Relaxed structures from a DFT study of these cases:
- Pt in place of one Al atom in the top plane of the Al/Co-terminated CoAl(110) surface
- Pt in place of one Al atom 2.1 Å below the Al/Co-terminated CoAl(110) surface
- Pt in place of one Al atom 4.1 Å below the Al/Co-terminated CoAl(110) surface

They can include metastable forms, forms that only their symmetry keeps from distorting, and reference structures, such as a clean host or a free molecule. Many lattices were held, and may come from another functional. Learned potentials proposed many of the starting structures, and made any amorphous part.

A slab (35 Al, 36 Co and 1 Pt atoms), relaxed in rev-vdW-DF2 with the first 24 atoms held:
72
Lattice="8.509 0 0 -2.8363 8.0223 0 0 0 23.5" pbc="T T F"
Al 0 0 5.5
Co 6.145 0.669 5.5
Al 3.782 1.337 5.5
Co 1.418 2.006 5.5
Al -0.945 2.674 5.5
Co 5.2 3.343 5.5
Al 2.836 4.011 5.5
Co 0.473 4.68 5.5
Al -1.891 5.348 5.5
Co 4.255 6.017 5.5
Al 1.891 6.685 5.5
Co -0.473 7.354 5.5
Co 4.255 0 7.506
Al 1.891 0.669 7.506
Co -0.473 1.337 7.506
Al 5.673 2.006 7.506
Co 3.309 2.674 7.506
Al 0.945 3.343 7.506
Co -1.418 4.011 7.506
Al 4.727 4.68 7.506
Co 2.364 5.348 7.506
Al 0 6.017 7.506
Co -2.364 6.685 7.506
Al 3.782 7.354 7.506
Al 0 -0.001 9.507
Co 6.146 0.667 9.51
Al 3.781 1.337 9.505
Co 1.418 2.006 9.511
Al -0.945 2.674 9.505
Co 5.199 3.344 9.51
Al 2.836 4.012 9.507
Co 0.471 4.679 9.511
Al -1.891 5.349 9.506
Co 4.254 6.017 9.514
Al 1.891 6.684 9.506
Co -0.472 7.355 9.511
Al 1.889 0.669 11.525
Co -0.472 1.336 11.506
Al 5.672 2.006 11.513
Co 3.308 2.675 11.506
Al 0.947 3.342 11.525
Co -1.418 4.014 11.504
Al 4.723 4.687 11.53
Co 2.359 5.348 11.509
Al 0 6.017 11.523
Co -2.36 6.686 11.509
Al 3.785 7.346 11.53
Co 1.418 8.02 11.504
Co 6.145 0.671 13.494
Al 3.774 1.332 13.514
Co 1.418 2.005 13.513
Al -0.939 2.679 13.514
Co 5.199 3.339 13.494
Al 2.834 4.015 13.529
Co 0.476 4.689 13.51
Al 6.616 5.349 13.529
Co 4.254 6.017 13.538
Al 1.892 6.684 13.529
Co -0.477 7.344 13.51
Al -2.835 8.018 13.53
Co -0.424 1.375 15.441
Co 3.259 2.636 15.441
Co -1.355 4.02 15.443
Co 1.354 8.012 15.443
Co 2.397 5.367 15.459
Co 6.111 6.665 15.459
Al 1.865 0.64 15.638
Pt 5.672 2.005 15.625
Al 0.97 3.371 15.638
Al 4.755 4.589 15.662
Al -0.001 6.016 15.653
Al 3.753 7.444 15.663

A slab (35 Al, 36 Co and 1 Pt atoms), relaxed in rev-vdW-DF2 with the first 24 atoms held:
72
Lattice="8.509 0 0 -2.8363 8.0223 0 0 0 23.5" pbc="T T F"
Al 0 0 5.5
Co 6.145 0.669 5.5
Al 3.782 1.337 5.5
Co 1.418 2.006 5.5
Al -0.945 2.674 5.5
Co 5.2 3.343 5.5
Al 2.836 4.011 5.5
Co 0.473 4.68 5.5
Al -1.891 5.348 5.5
Co 4.255 6.017 5.5
Al 1.891 6.685 5.5
Co -0.473 7.354 5.5
Co 4.255 0 7.506
Al 1.891 0.669 7.506
Co -0.473 1.337 7.506
Al 5.673 2.006 7.506
Co 3.309 2.674 7.506
Al 0.945 3.343 7.506
Co -1.418 4.011 7.506
Al 4.727 4.68 7.506
Co 2.364 5.348 7.506
Al 0 6.017 7.506
Co -2.364 6.685 7.506
Al 3.782 7.354 7.506
Al 0 0 9.504
Co 6.149 0.671 9.507
Al 3.783 1.333 9.497
Co 1.417 2.007 9.514
Al -0.942 2.677 9.51
Co 5.202 3.344 9.514
Al 2.837 4.011 9.504
Co 0.472 4.678 9.514
Al 6.616 5.345 9.51
Co 4.256 6.016 9.514
Al 1.89 6.689 9.497
Co -0.476 7.351 9.507
Co 4.255 0 11.501
Al 1.89 0.655 11.522
Co -0.464 1.34 11.506
Al 5.684 2 11.522
Co 3.321 2.643 11.484
Co -1.418 4.011 11.515
Co 2.353 5.379 11.484
Al -0.01 6.023 11.522
Co 6.138 6.682 11.506
Al 3.784 7.367 11.522
Al 0.97 3.352 11.558
Al 4.704 4.67 11.558
Al 0.001 0 13.537
Co 6.154 0.674 13.519
Al 3.784 1.332 13.525
Co 1.414 1.952 13.527
Al -0.927 2.668 13.532
Co 5.242 3.305 13.53
Co 0.432 4.718 13.53
Al 6.601 5.354 13.532
Co 4.26 6.071 13.528
Al 1.89 6.69 13.525
Co -0.479 7.348 13.519
Pt 2.837 4.011 13.582
Co -1.417 4.011 15.448
Co 4.256 0 15.472
Co -0.457 1.346 15.459
Co 3.348 2.565 15.511
Co 2.327 5.458 15.511
Co 6.131 6.676 15.459
Al 0.977 3.357 15.625
Al 4.698 4.665 15.626
Al 1.88 0.634 15.697
Al 5.704 1.992 15.699
Al -0.029 6.031 15.7
Al 3.795 7.389 15.697

A slab (35 Al, 36 Co and 1 Pt atoms), relaxed in rev-vdW-DF2 with the first 24 atoms held:
72
Lattice="8.509 0 0 -2.8363 8.0223 0 0 0 23.5" pbc="T T F"
Al 0 0 5.5
Co 6.145 0.669 5.5
Al 3.782 1.337 5.5
Co 1.418 2.006 5.5
Al -0.945 2.674 5.5
Co 5.2 3.343 5.5
Al 2.836 4.011 5.5
Co 0.473 4.68 5.5
Al -1.891 5.348 5.5
Co 4.255 6.017 5.5
Al 1.891 6.685 5.5
Co -0.473 7.354 5.5
Co 4.255 0 7.506
Al 1.891 0.669 7.506
Co -0.473 1.337 7.506
Al 5.673 2.006 7.506
Co 3.309 2.674 7.506
Al 0.945 3.343 7.506
Co -1.418 4.011 7.506
Al 4.727 4.68 7.506
Co 2.364 5.348 7.506
Al 0 6.017 7.506
Co -2.364 6.685 7.506
Al 3.782 7.354 7.506
Al 8.5 0.005 9.506
Co 6.142 0.668 9.509
Al 3.783 1.347 9.506
Co 1.418 2.006 9.523
Al 7.562 2.664 9.506
Co 5.203 3.343 9.509
Al 2.845 4.006 9.506
Co 0.482 4.654 9.485
Al -1.875 5.355 9.533
Co 4.254 6.017 9.512
Al 1.874 6.678 9.533
Co -0.482 7.38 9.485
Co 4.285 0.051 11.519
Al 1.898 0.646 11.544
Co -0.467 1.339 11.522
Al 5.673 2.005 11.539
Co 3.304 2.672 11.523
Al 0.938 3.365 11.544
Co 7.06 3.96 11.519
Al 4.733 4.669 11.536
Co 2.42 5.328 11.52
Co 6.089 6.706 11.52
Al 3.776 7.364 11.536
Pt 0 6.017 11.566
Co 6.139 0.664 13.535
Co 1.418 2.005 13.532
Co 5.205 3.346 13.535
Al -1.871 5.358 13.528
Co 4.254 6.016 13.527
Al 1.869 6.675 13.528
Al 8.494 0.007 13.554
Al 3.785 1.353 13.555
Al 7.559 2.657 13.554
Al 2.849 4.003 13.554
Co 0.487 4.634 13.597
Co -0.489 7.399 13.597
Co 8.028 1.333 15.478
Co 3.314 2.677 15.478
Co 7.086 4.012 15.467
Co 2.363 5.349 15.467
Co 6.144 6.684 15.467
Co 1.42 8.02 15.467
Al 1.884 0.686 15.704
Al 5.671 2.005 15.675
Al 0.95 3.324 15.704
Al 4.728 4.684 15.666
Al -0.002 6.016 15.692
Al 3.778 7.347 15.666
